Relaxed structures from a DFT study of Mo on Zr's site in ZrN (Fm-3m)

They can include metastable forms and reference structures, such as a clean host or a free molecule. Learned potentials proposed many of the starting structures, and made any amorphous part.

A periodic cell (MoN64Zr63), relaxed in PBEsol:
128
Lattice="0 9.1045 9.1045 9.1045 0 9.1045 9.1045 9.1045 0" pbc="T T T"
N 2.271 2.275 2.273
N 4.55 4.554 2.276
N 6.829 6.833 2.273
Zr 6.867 9.106 2.261
N 9.102 9.106 2.283
Zr 11.338 9.106 2.261
Zr 6.816 6.849 4.549
N 9.102 6.832 4.538
Zr 11.389 6.849 4.55
N 6.828 9.106 4.534
N 11.376 9.106 4.534
Zr 6.816 11.363 4.549
N 9.102 11.38 4.538
Zr 11.389 11.362 4.55
Zr 4.55 0.001 4.552
N 4.55 2.278 4.552
N 2.274 4.554 4.552
Zr 4.55 4.554 4.552
N 6.826 4.554 4.552
Zr 9.102 4.554 4.552
N 4.55 6.83 4.552
Zr 9.102 9.106 4.581
N 6.829 2.275 6.83
N 9.102 4.536 6.83
N 4.55 4.554 6.828
Zr 6.846 4.552 6.817
Zr 11.359 4.551 6.818
N 2.272 6.832 6.83
Zr 4.548 6.82 6.847
N 6.825 6.829 6.827
Zr 9.102 6.81 6.838
N 11.379 6.829 6.827
Zr 13.656 6.819 6.847
N 4.536 9.106 6.83
Zr 6.836 9.106 6.809
N 9.102 9.106 6.83
Zr 11.368 9.106 6.809
N 13.669 9.106 6.83
Zr 4.548 11.392 6.847
N 6.825 11.383 6.827
Zr 9.102 11.402 6.839
N 11.379 11.383 6.827
Zr 13.657 11.392 6.847
Zr 6.846 13.66 6.817
N 9.102 13.676 6.83
Zr 11.359 13.66 6.818
Zr 9.103 2.263 6.868
Zr 9.103 15.948 6.868
Mo 9.102 0.002 9.105
N 9.102 2.285 9.104
N 6.828 4.54 9.104
N 11.376 4.539 9.104
Zr 4.55 4.554 9.104
Zr 9.102 4.583 9.104
Zr 13.655 4.554 9.104
N 4.532 6.832 9.104
Zr 6.807 6.841 9.104
N 9.102 6.832 9.104
Zr 11.398 6.841 9.104
N 13.672 6.832 9.104
Zr 2.26 6.87 9.104
Zr 15.945 6.87 9.104
N 2.28 9.106 9.104
Zr 4.579 9.106 9.104
N 6.829 9.106 9.104
Zr 9.102 9.106 9.104
N 11.376 9.106 9.104
Zr 13.626 9.106 9.104
N 15.924 9.106 9.104
Zr 2.259 11.342 9.104
Zr 15.945 11.342 9.104
N 4.533 11.38 9.104
Zr 6.807 11.372 9.104
N 9.102 11.38 9.104
Zr 11.398 11.371 9.104
N 13.672 11.38 9.104
Zr 9.102 13.629 9.104
N 6.828 13.673 9.104
N 11.376 13.673 9.104
N 9.102 15.928 9.104
Zr 9.103 2.263 11.34
Zr 9.103 15.949 11.34
N 9.102 4.536 11.378
Zr 6.845 4.551 11.39
Zr 11.359 4.551 11.39
Zr 4.548 6.819 11.361
N 6.825 6.829 11.381
Zr 9.102 6.811 11.37
N 11.379 6.829 11.381
Zr 13.656 6.819 11.361
N 4.536 9.106 11.378
Zr 6.837 9.106 11.4
N 9.102 9.106 11.378
Zr 11.368 9.106 11.4
N 13.669 9.106 11.378
Zr 4.548 11.393 11.361
N 6.825 11.383 11.381
Zr 9.102 11.402 11.37
N 11.379 11.383 11.381
Zr 13.657 11.393 11.361
N 15.933 11.379 11.377
Zr 6.846 13.66 11.39
N 9.102 13.676 11.378
Zr 11.359 13.66 11.39
N 13.654 13.658 11.38
N 11.376 15.937 11.378
Zr 9.102 9.106 13.627
Zr 9.102 4.554 13.657
Zr 6.816 6.849 13.658
N 9.102 6.832 13.671
Zr 11.388 6.85 13.658
N 6.828 9.106 13.674
N 11.377 9.106 13.674
Zr 13.655 9.106 13.657
Zr 6.816 11.362 13.658
N 9.102 11.38 13.67
Zr 11.389 11.362 13.658
N 13.654 11.382 13.656
N 11.378 13.658 13.656
Zr 13.655 13.658 13.656
N 15.931 13.658 13.656
N 13.655 15.934 13.656
Zr 6.866 9.106 15.947
N 9.102 9.106 15.926
Zr 11.339 9.106 15.947
N 11.376 11.38 15.935
N 13.654 13.658 15.932
N 15.933 15.937 15.935
